Relaxed point defects in N6S5 (C2/c)

Each is one defect in a periodic cell, named by the atoms that it adds and removes. Nearby atoms may have rearranged, and its site needn't be the most stable one. Unless it was free, the lattice is the bulk crystal's, which may come from another functional.

One interstitial Cu atom (CuN36S30, charge +2, atomic moments summing to 0.9 μB), loosely relaxed in r2SCAN+rVV10:
67
Lattice="-6.602 0 -6.9225 0 11.0276 0 6.4014 5.5138 -7.2373" pbc="T T T"
N 0.044 7.166 -13.609
S -0.59 6.452 -12.396
N 1.862 14.814 -11.893
S 0.264 10.419 -11.755
N -1.26 7.141 -11.198
N 2.125 6.757 -10.778
S -1.723 8.697 -10.743
N -2.165 12.626 -10.662
S 2.743 14.155 -10.712
N 3.058 9.283 -10.644
N -0.368 9.593 -10.55
S -0.894 13.583 -10.354
N -1.522 3.986 -9.6
S -2.761 11.684 -9.512
S 1.501 6.143 -9.42
S 2.745 10.15 -9.362
N -4.316 7.177 -9.322
N 0.009 12.766 -9.298
S -2.152 4.597 -8.365
N 0.889 7.22 -8.398
N 5.163 12.694 -8.357
S 3.696 6.243 -8.272
S -0.63 11.73 -8.252
N -3.554 12.435 -8.329
S -4.987 6.339 -8.132
N 2.41 9.493 -8.031
N 5.608 9.523 -7.385
S 1.789 8.027 -7.339
N 1.043 4.02 -7.158
S 6.047 13.454 -7.223
N -2.639 3.722 -7.14
N 3.094 7.105 -7.07
N -3.251 9.428 -7.105
S 2.445 14.221 -7.064
S -2.827 1.938 -7.018
S -1.823 8.684 -7.034
N -1.347 12.369 -6.955
S -6.023 3.21 -6.875
N -5.555 7.107 -6.842
N 2.083 12.637 -6.59
N -2.107 7.074 -6.511
S 4.84 10.274 -6.182
N 3.281 3.931 -5.877
S 0.424 4.783 -5.892
N -0.983 9.403 -5.853
S -3.888 10.173 -5.831
N -5.282 4.019 -5.604
Cu -3.314 4.231 -5.357
S 1.513 11.927 -5.348
S -2.578 6.443 -5.205
N 4.11 9.42 -5.062
N -0.304 3.902 -4.751
S 2.582 4.768 -4.706
S -1.692 10.25 -4.691
N 0.938 12.612 -4.095
N -3.229 7.059 -3.968
S 0.557 3.151 -3.58
N -0.008 7.092 -3.596
S -2.885 2.038 -3.524
N 1.941 3.983 -3.453
S 1.399 7.907 -3.55
N -2.281 9.486 -3.403
N 1.061 9.491 -3.054
S -0.574 6.326 -2.301
N -2.057 1.59 -2.244
S 0.521 10.196 -1.797
N -0.009 9.507 -0.525

One interstitial P atom (N36PS30, charge -1), loosely relaxed in r2SCAN+rVV10:
67
Lattice="-6.602 0 -6.9225 0 11.0276 0 6.4014 5.5138 -7.2373" pbc="T T T"
P 0.294 6.611 -12.898
S -1.448 5.643 -12.151
S 0.15 10.406 -11.791
N -0.552 6.956 -11.382
S 2.655 14.238 -10.855
N 2.293 7.032 -10.812
S -1.378 8.29 -10.701
N -2.03 12.746 -10.678
N -0.179 9.386 -10.575
S -0.645 13.525 -10.369
N 3.233 9.502 -10.21
N -0.953 4.012 -9.697
S 1.724 6.185 -9.571
S -2.757 11.824 -9.581
N -4.359 7.096 -9.423
N 0.081 12.658 -9.195
S 2.512 10.173 -9.031
S -1.716 4.613 -8.511
S 3.892 6.445 -8.379
N 0.913 6.947 -8.423
N -3.629 12.535 -8.444
S -0.767 11.76 -8.173
N 5.195 12.946 -8.207
S -4.981 6.418 -8.112
N 1.807 9.454 -7.868
N -2.627 3.845 -7.521
S 1.684 7.852 -7.31
S -2.952 2.242 -7.159
N 3.168 7.257 -7.205
N -2.943 9.427 -7.202
N 5.027 9.78 -7.208
S 6.204 13.722 -7.205
S 2.007 14.247 -7.164
N -1.531 12.485 -6.958
N -6.457 2.054 -6.906
N 0.519 3.8 -6.893
N -5.424 7.361 -6.895
S -1.607 8.541 -6.935
N 1.998 12.605 -6.737
N -2.134 7.014 -6.428
N 2.972 4.007 -6.142
S -3.625 10.242 -5.998
N -5.61 4.357 -5.9
S 4.452 10.16 -5.785
N -0.838 9.293 -5.724
S 0.108 4.548 -5.533
S 1.568 11.82 -5.488
S -2.825 6.364 -5.217
N -4.447 9.426 -4.889
S 2.424 4.728 -4.817
N 4.102 9.005 -4.704
S -1.6 10.213 -4.651
N -0.282 3.676 -4.25
N 1.1 12.439 -4.165
N -3.405 7.11 -4.005
S 1.32 7.825 -3.619
S -2.787 2.425 -3.513
N 2.161 3.83 -3.519
N -0.133 7.103 -3.492
S 0.845 2.891 -3.38
N -2.332 9.501 -3.411
N 1.135 9.449 -3.185
N -1.856 1.746 -2.361
S -0.675 6.456 -2.123
S 0.664 10.286 -1.983
N 0.136 9.731 -0.652
S 0.131 3.612 -0.19

One interstitial P atom (N36PS30, charge +1), loosely relaxed in r2SCAN+rVV10:
67
Lattice="-6.602 0 -6.9225 0 11.0276 0 6.4014 5.5138 -7.2373" pbc="T T T"
N 0.176 7.198 -13.377
N 1.123 9.594 -12.554
S -0.599 6.493 -12.249
S 0.169 10.431 -11.572
N -1.43 7.182 -11.149
S 2.669 14.216 -11.01
N -2.075 12.644 -10.777
S -1.936 8.755 -10.749
S -0.715 13.506 -10.517
N 2.143 7.239 -10.414
N -0.607 9.625 -10.414
N -1.203 4.038 -10.065
S -2.77 11.82 -9.585
S 2.42 9.601 -9.387
N -4.488 6.995 -9.283
N 0.027 12.784 -9.269
S 1.516 6.336 -9.135
S -1.898 4.704 -8.862
N -3.618 12.649 -8.506
N 5.016 13.036 -8.365
S 3.856 6.065 -8.213
S -0.755 11.864 -8.215
S -5.279 6.271 -8.093
N 1.073 7.198 -7.91
N 2.465 9.507 -7.809
N -2.538 3.963 -7.673
N -3.121 9.485 -7.356
S -2.919 2.364 -7.254
S -1.81 8.522 -7.281
N 5.722 9.531 -7.272
S 5.996 13.681 -7.241
N 3.453 7.072 -7.061
S 2.105 14.196 -7.083
N 0.622 3.85 -6.954
S 2.189 8.11 -7.019
N -1.518 12.601 -7.001
N -2.339 7.012 -6.762
N -5.741 7.155 -6.833
S -5.889 3.28 -6.598
N 2.003 12.608 -6.56
S 4.872 10.327 -6.168
N -0.874 9.158 -6.113
S -3.639 10.321 -6.085
N 2.988 4.002 -5.998
S 0.13 4.687 -5.717
S -3.133 6.403 -5.594
S 1.432 11.84 -5.363
N 4.001 9.474 -5.12
N -4.473 9.584 -4.93
S -1.502 10.015 -4.918
S 2.406 4.725 -4.728
N -0.465 3.751 -4.422
P -2.233 3.775 -4.3
N -3.632 7.11 -4.319
N 0.85 12.497 -4.089
N -2.235 9.307 -3.676
S -2.747 1.449 -3.616
N -0.145 7.117 -3.603
S 1.336 7.788 -3.544
N 1.921 3.868 -3.45
S 0.656 2.924 -3.339
N 1.14 9.413 -3.132
N -2.518 4.079 -2.725
N -1.846 1.093 -2.337
S -0.844 6.54 -2.273
S 0.718 10.223 -1.89
N 0.146 9.655 -0.583

One interstitial P atom (N36PS30, charge +3), relaxed in r2SCAN+rVV10:
67
Lattice="-6.602 0 -6.9225 0 11.0276 0 6.4014 5.5138 -7.2373" pbc="T T T"
S 0.102 13.78 -13.829
N -0.863 7.313 -13.343
N 0.881 9.304 -12.892
S -0.863 6.121 -12.046
S 0.394 10.137 -11.685
N 2.146 7.144 -10.766
S 2.595 14.348 -10.761
N -0.92 6.921 -10.715
N -0.687 9.569 -10.695
N -2.023 12.552 -10.72
S -1.826 8.423 -10.625
S -0.612 13.315 -10.486
N 3.118 9.572 -10.139
N -0.937 3.879 -9.99
S 1.634 6.274 -9.541
S -2.744 11.776 -9.511
N 0.13 12.516 -9.279
S 2.328 10.244 -9.009
S -1.591 4.577 -8.781
S 3.867 6.402 -8.577
N -3.503 12.637 -8.39
N 0.914 6.971 -8.288
S -4.514 6.449 -8.22
S -0.705 11.686 -8.185
N 5.034 11.994 -8.102
N 1.671 9.491 -7.82
N -2.297 3.891 -7.604
N 3.245 7.352 -7.272
S 1.551 7.959 -7.254
N 4.762 9.551 -7.349
S -2.708 2.318 -7.162
S 2.308 14.144 -7.22
N 0.902 3.92 -7.109
N -5.27 7.184 -7.059
N -3.048 9.524 -7.074
N -1.349 12.487 -6.955
S 4.582 11.074 -6.911
S -1.677 8.685 -6.843
N 2.055 12.583 -6.614
S -5.786 2.496 -6.528
P 4.366 8.292 -6.456
N -2.064 7.115 -6.33
N 3.337 3.903 -6.232
S -3.69 10.399 -5.885
S 0.461 4.717 -5.788
N -0.894 9.421 -5.627
S 1.518 11.877 -5.356
S -2.758 6.483 -5.112
N 3.82 8.501 -4.97
S 2.8 4.685 -4.931
N -4.527 9.617 -4.757
S -1.655 10.345 -4.562
N -0.074 3.915 -4.505
N 1.051 12.559 -4.064
N -3.467 7.237 -3.969
S -2.92 2.542 -3.554
N 2.366 3.857 -3.634
S 0.986 7.791 -3.604
S 0.93 3.123 -3.489
N -2.401 9.637 -3.32
N -0.427 7.099 -3.201
N 1.05 9.357 -3.077
N 2.138 7.033 -2.754
N -1.932 1.781 -2.474
S -0.662 5.899 -2.206
S 0.607 10.232 -1.889
N 0.196 9.598 -0.521

One interstitial P atom (N36PS30, atomic moments summing to 0.7 μB), loosely relaxed in r2SCAN+rVV10:
67
Lattice="-6.602 0 -6.9225 0 11.0276 0 6.4014 5.5138 -7.2373" pbc="T T T"
S -1.173 10.708 -12.623
S -0.924 6.547 -11.985
S 1.15 10.049 -12.018
N 1.722 14.835 -11.864
N -1.754 9.931 -11.363
S 2.663 14.107 -10.753
N 2.342 6.965 -10.743
N -0.971 7.407 -10.629
N 0.652 9.512 -10.629
S -1.158 13.576 -10.646
N -2.58 12.826 -10.522
S -0.872 8.975 -10.336
N -1.318 4.118 -9.992
S 1.532 6.101 -9.694
N 3.612 9.145 -9.735
N -0.137 12.743 -9.696
S -2.992 11.918 -9.27
S -1.864 4.755 -8.704
S 2.841 9.933 -8.631
N 0.83 6.778 -8.456
N 5.184 12.78 -8.478
S 3.686 5.717 -8.418
S -0.66 11.899 -8.438
S -4.975 6.367 -8.279
N -3.537 12.653 -7.956
N 1.699 9.293 -7.757
N -2.378 3.997 -7.471
S 0.938 7.961 -7.436
S 6.092 13.52 -7.362
N 1.155 3.836 -7.281
N 3.158 6.459 -7.127
S -2.019 8.771 -7.062
N -3.457 9.487 -7.087
N 5.549 9.94 -7.128
N -1.107 12.671 -7.103
S 2.514 14.003 -7.065
S -6.431 3.196 -6.964
N -5.51 7.185 -7.009
S -2.534 2.388 -6.932
N 2.092 12.432 -6.583
N -2.168 7.165 -6.519
N 5.621 7.413 -6.528
S 0.487 4.672 -6.085
P 3.926 7.474 -6.128
N -5.164 3.505 -6.042
N -1.15 9.571 -5.941
N 3.292 3.693 -5.834
S -4.075 10.23 -5.799
S -2.667 6.412 -5.278
S 1.435 11.804 -5.342
N -0.331 3.874 -4.959
S 2.55 4.621 -4.759
S -1.859 10.329 -4.731
N 0.802 12.567 -4.168
N -3.339 7.045 -4.047
S 0.415 3.131 -3.728
N -0.04 7.09 -3.72
S 1.355 7.915 -3.698
N 1.806 3.933 -3.513
N -2.37 9.462 -3.482
S -2.624 2.162 -3.206
N 1.064 9.5 -3.184
N 2.276 7.18 -2.581
S -0.594 6.356 -2.397
N -1.889 1.151 -2.158
S 0.598 10.242 -1.922
N 0.036 9.591 -0.646

One interstitial P atom (N36PS30, charge +2, atomic moments summing to 0.7 μB), loosely relaxed in r2SCAN+rVV10:
67
Lattice="-6.602 0 -6.9225 0 11.0276 0 6.4014 5.5138 -7.2373" pbc="T T T"
N -0.013 6.92 -13.366
N 0.964 9.19 -12.292
S -0.793 6.262 -12.193
S -0.048 10.278 -11.428
N -1.514 7.043 -11.089
N 2.601 7.371 -10.901
N -2.004 12.592 -10.772
S 2.831 14.447 -10.817
S -2.123 8.578 -10.745
S -0.648 13.471 -10.522
N 2.373 10.056 -10.426
N -0.833 9.511 -10.314
N -1.089 3.991 -9.998
S 1.575 6.58 -9.772
S -2.724 11.808 -9.564
N 0.12 12.699 -9.31
N -4.402 6.983 -9.181
N 4.564 7.065 -9.145
S 2.688 10.515 -9.013
S -1.768 4.675 -8.796
N 1.009 7.53 -8.653
N -3.531 12.661 -8.48
N 5.039 12.661 -8.37
S 3.588 6.087 -8.257
S -0.666 11.837 -8.206
S -5.165 6.13 -8.063
N 2.735 9.457 -7.882
N -2.45 3.955 -7.618
S 1.869 8.149 -7.417
S -2.8 2.353 -7.236
N 0.908 3.97 -7.153
S -1.972 8.538 -7.22
N 5.805 9.35 -7.238
N -3.268 9.515 -7.224
S 5.927 13.352 -7.195
S 2.298 14.161 -7.18
N 2.948 6.912 -7.096
N -1.393 12.61 -6.998
N -5.74 6.905 -6.771
N -2.407 7.036 -6.599
N 2.064 12.59 -6.566
S -5.953 2.937 -6.547
S 4.867 10.117 -6.16
N 3.272 3.913 -6.129
N -0.937 9.185 -6.142
S -3.659 10.432 -5.969
S 0.426 4.795 -5.858
S -2.978 6.515 -5.276
S 1.498 11.917 -5.304
N 3.947 9.275 -5.174
S -1.424 10.147 -4.966
S 2.69 4.746 -4.891
N -4.398 9.772 -4.707
N -0.189 3.987 -4.618
P -3.839 3.446 -4.385
N -3.436 7.335 -4.06
N 0.932 12.633 -4.064
N 2.193 3.946 -3.59
N -0.036 7.058 -3.566
N -2.067 9.556 -3.605
S -2.043 1.688 -3.454
S 0.757 3.22 -3.54
S 1.408 7.774 -3.438
N 1.153 9.377 -2.947
S -0.706 6.295 -2.324
S 0.604 10.077 -1.693
N -0.028 9.396 -0.464

One interstitial P atom (N36PS30, charge -3), loosely relaxed in r2SCAN+rVV10:
67
Lattice="-6.602 0 -6.9225 0 11.0276 0 6.4014 5.5138 -7.2373" pbc="T T T"
N -0.04 7.134 -13.492
S -0.596 6.423 -12.183
N 1.42 9.925 -12.178
N 1.69 15.074 -12.064
S 0.277 10.61 -11.318
N -1.609 7.192 -11.177
N 2.378 12.635 -11.184
N 2.571 6.83 -10.89
S -1.87 8.711 -10.806
S 2.28 14.193 -10.803
N -2.093 12.608 -10.658
N -0.579 9.593 -10.443
S -0.706 13.407 -10.368
N -1.079 3.971 -9.955
S 1.706 6.164 -9.686
S -2.829 11.739 -9.531
N -4.077 7.058 -9.071
N -0.06 12.681 -9.071
S 3.086 10.028 -8.895
S -1.894 4.633 -8.823
N 0.807 7.037 -8.729
N -3.717 12.532 -8.465
N 1.663 9.548 -8.215
S 3.643 6.424 -8.103
S -0.883 11.768 -8.059
S -4.899 6.325 -7.909
N -2.672 3.866 -7.742
S 1.372 8.106 -7.582
S 5.996 13.49 -7.374
N 1.057 3.974 -7.3
S 2.437 14.153 -7.262
S -3.054 2.306 -7.219
N 5.98 9.738 -7.236
S -6.238 2.872 -7.131
N 2.757 7.27 -7.108
N -3.119 9.303 -7.073
N -1.681 12.533 -6.894
N -5.611 7.227 -6.799
S -1.896 8.221 -6.755
N 2.127 12.574 -6.728
N -2.424 6.785 -6.211
S 5.02 10.435 -6.151
N 3.34 3.846 -6.116
S 0.521 4.817 -6.05
S -3.79 10.214 -5.942
N -1.056 9.045 -5.572
S 1.508 11.879 -5.504
N 4.117 9.56 -5.22
N -0.186 3.99 -4.875
S 2.711 4.702 -4.924
P -3.377 4.353 -4.788
S -2.662 6.521 -4.592
S -1.778 9.986 -4.507
N 0.896 12.601 -4.283
S 0.647 3.168 -3.755
N 2.088 3.909 -3.668
N 0.403 6.944 -3.585
S -2.487 2.138 -3.395
S 1.785 7.755 -3.411
N -2.627 9.336 -3.311
N -2.986 3.859 -3.181
N 1.393 9.365 -3.024
S -0.327 6.231 -2.34
N -1.867 1.689 -1.989
S 0.591 10.142 -1.965
N -1.151 7.138 -1.311
N -0.135 9.537 -0.753

One interstitial Ni atom (N36NiS30, charge +2), loosely relaxed in r2SCAN+rVV10:
67
Lattice="-6.602 0 -6.9225 0 11.0276 0 6.4014 5.5138 -7.2373" pbc="T T T"
N 0.345 7.191 -13.527
S -0.441 6.461 -12.42
N -2.11 9.536 -11.997
N 1.818 14.825 -11.777
S 0.723 10.32 -11.63
N -1.17 7.128 -11.242
N -2.247 12.653 -10.861
S -1.453 8.712 -10.751
N 2.034 6.753 -10.572
S 2.75 14.142 -10.645
N -0.015 9.452 -10.518
S -1.075 13.719 -10.506
N -1.893 3.993 -9.707
S -2.767 11.67 -9.712
N -0.083 12.928 -9.515
S 3.168 10.061 -9.358
N 4.288 6.887 -9.272
S 1.346 6.267 -9.196
N -4.259 7.274 -9.242
S -0.566 11.759 -8.521
N -3.504 12.396 -8.479
N 5.127 12.752 -8.489
S -2.338 4.545 -8.361
N 0.883 7.435 -8.195
S -5.014 6.443 -8.094
S 3.555 6.151 -8.04
N 2.725 9.501 -8.016
N 6.106 9.605 -7.323
S 5.925 13.528 -7.307
N 0.867 3.88 -7.226
S 1.899 8.208 -7.215
N -1.263 12.247 -7.153
S -2.751 1.789 -7.148
N -2.551 3.588 -7.121
S -1.983 8.689 -7.075
N -3.396 9.469 -7.055
S 2.31 14.175 -6.982
N 3.063 7.128 -6.875
S -5.593 3.201 -6.781
N -5.663 7.213 -6.844
N -2.252 7.094 -6.551
N 2.019 12.588 -6.508
S 0.116 4.725 -6.106
S 5.333 10.37 -6.124
N -1.074 9.372 -5.917
N 2.949 3.97 -5.727
S -3.973 10.183 -5.737
N -4.782 3.964 -5.493
Ni -2.798 3.941 -5.255
S 1.275 11.904 -5.349
S -2.64 6.453 -5.214
N -0.785 3.867 -5.02
S 2.096 4.786 -4.672
S -1.72 10.21 -4.717
N 0.482 12.614 -4.234
N -3.22 7.075 -3.937
S 0.014 3.106 -3.732
N 0.12 7.177 -3.652
N 1.317 3.998 -3.491
S 1.516 8.009 -3.507
S -2.876 1.806 -3.359
N -3.049 3.6 -3.375
N -2.265 9.468 -3.4
N 1.129 9.587 -3.028
S -0.505 6.406 -2.387
S 0.499 10.279 -1.806
N -0.12 9.592 -0.575

One interstitial Ni atom (N36NiS30), loosely relaxed in r2SCAN+rVV10:
67
Lattice="-6.602 0 -6.9225 0 11.0276 0 6.4014 5.5138 -7.2373" pbc="T T T"
S -0.325 6.487 -12.467
N 1.808 14.809 -11.976
S 0.227 10.466 -11.851
N -1.131 7.103 -11.254
N 2.419 7.039 -10.958
S -1.519 8.561 -10.652
S 2.608 14.102 -10.745
N -0.231 9.59 -10.597
N -2.125 12.533 -10.602
S -0.786 13.396 -10.275
N 3.242 9.458 -10.218
N -1.279 3.874 -9.688
S 1.654 6.255 -9.725
N -4.334 7.202 -9.476
S -2.846 11.655 -9.472
N -0.044 12.603 -9.069
S 2.584 10.158 -9.013
N 0.874 7.151 -8.668
S -2.029 4.467 -8.486
N -3.723 12.422 -8.371
S 3.721 6.303 -8.344
S -4.912 6.408 -8.211
N 5.213 12.747 -8.239
S -0.842 11.668 -8.045
N 1.964 9.457 -7.793
N -2.729 3.68 -7.351
S 1.577 7.865 -7.389
N 5.224 9.525 -7.284
N 1.103 4.062 -7.212
N 2.969 7.053 -7.157
S 6.182 13.53 -7.195
S 2.461 14.191 -7.183
S -3.061 2.059 -7.059
N -3.154 9.374 -7.109
S -6.278 3.422 -6.999
N -5.409 7.231 -6.93
S -1.757 8.555 -6.898
N -1.635 12.354 -6.815
N 2.047 12.623 -6.682
N -6.243 1.769 -6.606
N -2.155 6.995 -6.407
N 3.4 3.85 -6.051
S 4.593 10.236 -5.973
S 0.582 4.848 -5.915
S -3.841 10.136 -5.873
N -5.444 4.207 -5.834
N -0.99 9.325 -5.69
Ni -4.663 1.584 -5.522
S 1.513 11.931 -5.417
S -2.795 6.302 -5.186
S 2.814 4.725 -4.843
N 4.063 9.335 -4.778
N -0.105 4.002 -4.74
S -1.754 10.2 -4.589
N 1.026 12.644 -4.144
N -3.399 7.019 -3.96
S 0.764 3.211 -3.621
N 2.202 3.957 -3.567
S 1.299 7.936 -3.629
N -0.113 7.137 -3.548
S -2.618 2.424 -3.424
N -2.423 9.446 -3.336
N 1.026 9.528 -3.111
N -1.899 1.674 -2.204
S -0.607 6.375 -2.224
S 0.512 10.256 -1.856
N 0.028 9.589 -0.558

One interstitial Ni atom (N36NiS30, charge +1, atomic moments summing to 1 μB), loosely relaxed in r2SCAN+rVV10:
67
Lattice="-6.602 0 -6.9225 0 11.0276 0 6.4014 5.5138 -7.2373" pbc="T T T"
N -0.011 7.043 -13.856
S -0.476 6.377 -12.429
N 1.804 14.983 -11.876
S 0.371 10.166 -11.803
N -1.307 7.051 -11.299
N 2.359 7.149 -10.896
S -1.638 8.539 -10.672
S 2.622 14.199 -10.702
N -0.241 9.397 -10.556
N -2.089 12.514 -10.646
S -0.739 13.37 -10.358
N 3.251 9.539 -10.168
N -1.195 3.878 -9.805
S 1.608 6.343 -9.661
S -2.825 11.687 -9.485
N -4.354 7.161 -9.435
N 0.011 12.587 -9.147
S 2.62 10.229 -8.941
S -1.914 4.529 -8.619
N 0.856 7.213 -8.567
S 3.709 6.335 -8.359
N -3.665 12.515 -8.395
N 5.195 12.679 -8.286
S -4.956 6.292 -8.23
S -0.785 11.697 -8.084
N 2.015 9.504 -7.727
N -2.622 3.792 -7.454
S 1.612 7.917 -7.311
N 5.293 9.499 -7.295
N 1.089 4.026 -7.229
S 6.152 13.404 -7.192
S 2.463 14.182 -7.193
S -2.949 2.186 -7.133
S -6.35 3.181 -7.05
N 3 7.079 -7.142
N -3.244 9.553 -7.054
N -5.464 7.04 -6.901
S -1.857 8.693 -6.93
N -1.55 12.447 -6.873
N 2.09 12.613 -6.661
N -2.249 7.119 -6.45
N 3.395 3.879 -6.078
S 4.741 10.277 -5.983
S 0.555 4.82 -5.938
S -3.821 10.297 -5.762
N -5.409 3.68 -5.734
N -1.018 9.398 -5.733
Ni -4.769 1.687 -5.496
S 1.538 11.925 -5.401
S -2.844 6.416 -5.218
S 2.786 4.74 -4.871
N -0.12 3.98 -4.753
N 4.094 9.442 -4.807
S -1.697 10.248 -4.561
N 1.018 12.635 -4.14
N -3.437 7.118 -3.984
S 0.76 3.206 -3.633
N 2.197 3.957 -3.595
N -0.103 7.112 -3.588
S 1.311 7.909 -3.606
S -2.643 2.499 -3.4
N -2.374 9.488 -3.319
N 1.012 9.489 -3.071
S -0.621 6.329 -2.287
N -1.912 1.716 -2.211
S 0.543 10.172 -1.775
N 0.085 9.465 -0.487

One interstitial Ni atom (N36NiS30, charge +4), loosely relaxed in r2SCAN+rVV10:
67
Lattice="-6.602 0 -6.9225 0 11.0276 0 6.4014 5.5138 -7.2373" pbc="T T T"
S -0.383 6.448 -12.435
N -2.118 9.524 -11.974
N 1.846 14.745 -11.845
S 0.707 10.297 -11.572
N -1.181 7.099 -11.294
N -2.254 12.638 -10.812
S -1.461 8.661 -10.749
S 2.739 14.135 -10.664
N 2.054 6.758 -10.611
N -0.014 9.381 -10.491
S -1.077 13.701 -10.479
N -1.917 3.984 -9.721
S -2.772 11.68 -9.647
N -0.078 12.935 -9.477
N 4.342 6.889 -9.352
N -4.326 7.278 -9.29
S 3.157 10.096 -9.313
S 1.392 6.248 -9.223
S -0.55 11.76 -8.49
N 5.1 12.784 -8.468
S -2.353 4.583 -8.398
N -3.484 12.429 -8.402
S -5.066 6.414 -8.151
N 0.919 7.394 -8.205
S 3.629 6.16 -8.096
N 2.7 9.501 -7.999
N 6.12 9.622 -7.296
S 5.937 13.529 -7.292
N 0.834 3.923 -7.205
S 1.929 8.164 -7.212
S -2.702 1.836 -7.091
N -2.488 3.654 -7.119
S -1.958 8.601 -7.093
N -3.374 9.355 -7.088
N -1.231 12.246 -7.103
S 2.276 14.207 -6.988
N 3.135 7.122 -6.926
N -5.653 7.194 -6.869
S -5.577 3.225 -6.788
N -2.321 6.923 -6.548
N 2.004 12.651 -6.428
N -5.977 1.699 -6.274
S 0.138 4.834 -6.104
S 5.328 10.366 -6.089
N -1.063 9.229 -5.922
N 2.967 4.034 -5.775
S -3.919 10.124 -5.787
N -4.764 3.974 -5.449
S 1.191 11.989 -5.307
Ni -2.769 4.062 -5.232
S -2.806 6.345 -5.245
N -0.791 4.016 -4.994
S 2.148 4.856 -4.704
S -1.694 10.126 -4.746
N 0.386 12.738 -4.218
N -3.305 6.932 -3.951
S 0.04 3.232 -3.668
N 0.035 7.168 -3.664
S 1.429 8.008 -3.557
N 1.364 4.092 -3.503
S -2.867 1.841 -3.408
N -2.243 9.365 -3.438
N -3.029 3.644 -3.339
N 1.058 9.58 -3.065
S -0.567 6.416 -2.381
S 0.512 10.278 -1.804
N -0.08 9.582 -0.563

One interstitial Fe atom (FeN36S30, charge +2), loosely relaxed in r2SCAN+rVV10:
67
Lattice="-6.602 0 -6.9225 0 11.0276 0 6.4014 5.5138 -7.2373" pbc="T T T"
N 0.32 7.199 -13.522
S -0.555 6.461 -12.487
N 1.95 14.778 -11.733
S 0.504 10.34 -11.607
N -1.354 7.117 -11.35
S -1.665 8.688 -10.834
N -2.162 12.576 -10.754
N 1.777 7.155 -10.692
S 2.891 14.045 -10.638
N -0.266 9.462 -10.52
N 3.236 9.458 -10.428
S -0.993 13.647 -10.378
N -1.835 3.9 -9.62
S -2.717 11.631 -9.591
N -0.024 12.846 -9.367
S 1.386 6.373 -9.322
N -4.266 7.185 -9.168
S 2.871 10.282 -9.129
S 3.796 6.242 -8.65
N 5.125 12.748 -8.472
S -0.559 11.702 -8.372
N -3.47 12.377 -8.377
S -2.337 4.481 -8.305
N 1.037 7.279 -8.06
S -5.06 6.356 -8.048
N 2.436 9.569 -7.852
N 3.526 7.167 -7.383
N 6.026 9.597 -7.332
S 5.93 13.492 -7.271
N 0.818 3.954 -7.204
S 2.169 8.032 -7.175
S -1.959 8.479 -7.079
S -2.745 1.781 -7.033
N -2.547 3.576 -7.023
N -3.344 9.309 -7.041
N -1.262 12.213 -7.013
S 2.273 14.262 -7.029
N -5.691 7.129 -6.79
S -5.65 3.234 -6.744
N -2.332 6.872 -6.541
N 2.042 12.683 -6.491
S 5.199 10.362 -6.173
S 0.133 4.819 -6.057
N -0.991 9.152 -5.982
N 2.989 4.08 -5.832
S -3.844 10.089 -5.729
N -4.927 4.015 -5.424
S 1.34 12.014 -5.296
S -2.81 6.252 -5.24
N 4.309 9.513 -5.173
Fe -2.836 4.085 -5.111
N -0.723 3.985 -4.915
S -1.551 10.041 -4.767
S 2.177 4.888 -4.736
N 0.56 12.729 -4.179
N -3.256 6.905 -3.936
S 0.133 3.235 -3.66
S -3.182 2.285 -3.643
N 0.156 7.156 -3.618
N 1.463 4.111 -3.511
S 1.568 7.952 -3.451
N -2.091 9.288 -3.453
N 1.209 9.538 -2.966
N -2.127 1.475 -2.773
S -0.513 6.395 -2.371
S 0.57 10.234 -1.751
N -0.071 9.546 -0.531

One interstitial Fe atom (FeN36S30, atomic moments summing to 2.4 μB), loosely relaxed in r2SCAN+rVV10:
67
Lattice="-6.602 0 -6.9225 0 11.0276 0 6.4014 5.5138 -7.2373" pbc="T T T"
N 0.118 7.148 -13.527
S -0.605 6.428 -12.374
N 1.837 14.89 -11.844
S 0.452 10.313 -11.662
N -1.299 7.11 -11.183
N 2.107 6.894 -10.687
S -1.661 8.692 -10.714
N -2.221 12.575 -10.722
S 2.737 14.159 -10.7
N -0.261 9.487 -10.495
S -0.949 13.574 -10.466
N -1.49 3.958 -9.772
S -2.802 11.672 -9.538
S 1.451 6.225 -9.378
N -0.015 12.734 -9.422
N -4.304 7.206 -9.26
S 2.848 10.115 -9.236
S -2.059 4.595 -8.471
N 5.138 12.715 -8.47
N 0.846 7.195 -8.265
S -0.628 11.737 -8.334
N -3.551 12.44 -8.346
S 3.659 6.169 -8.225
S -5.019 6.343 -8.115
N 2.288 9.459 -7.933
N 5.785 9.547 -7.31
S 5.97 13.45 -7.29
N -2.572 3.703 -7.22
N 1.056 3.972 -7.243
S 1.796 8.049 -7.237
S -2.785 2.023 -7.073
N -3.314 9.476 -7.081
N 3.094 7.064 -7.031
S -1.913 8.649 -7.028
N -1.314 12.384 -7.03
S 2.46 14.208 -7.036
S -5.865 3.191 -6.769
N -5.643 7.101 -6.845
N 2.108 12.623 -6.561
N -2.265 7.095 -6.543
S 0.359 4.805 -6.073
S 5.011 10.306 -6.118
N -1.02 9.38 -5.88
N 3.195 3.938 -5.797
S -3.9 10.225 -5.79
N -5.088 3.954 -5.516
S 1.422 11.945 -5.364
Fe -2.795 4.221 -5.238
S -2.801 6.418 -5.25
N -0.49 3.955 -4.973
N 4.215 9.445 -5.04
S 2.411 4.799 -4.712
S -1.681 10.227 -4.694
N 0.712 12.664 -4.203
N -3.321 7.09 -3.948
S 0.298 3.196 -3.727
N 0.076 7.109 -3.65
N 1.651 4.041 -3.509
S 1.465 7.943 -3.517
S -2.826 2.058 -3.433
N -2.267 9.472 -3.406
N -3.02 3.722 -3.265
N 1.085 9.522 -3.029
S -0.552 6.345 -2.385
N -2.014 1.422 -2.195
S 0.519 10.22 -1.78
N -0.051 9.516 -0.536
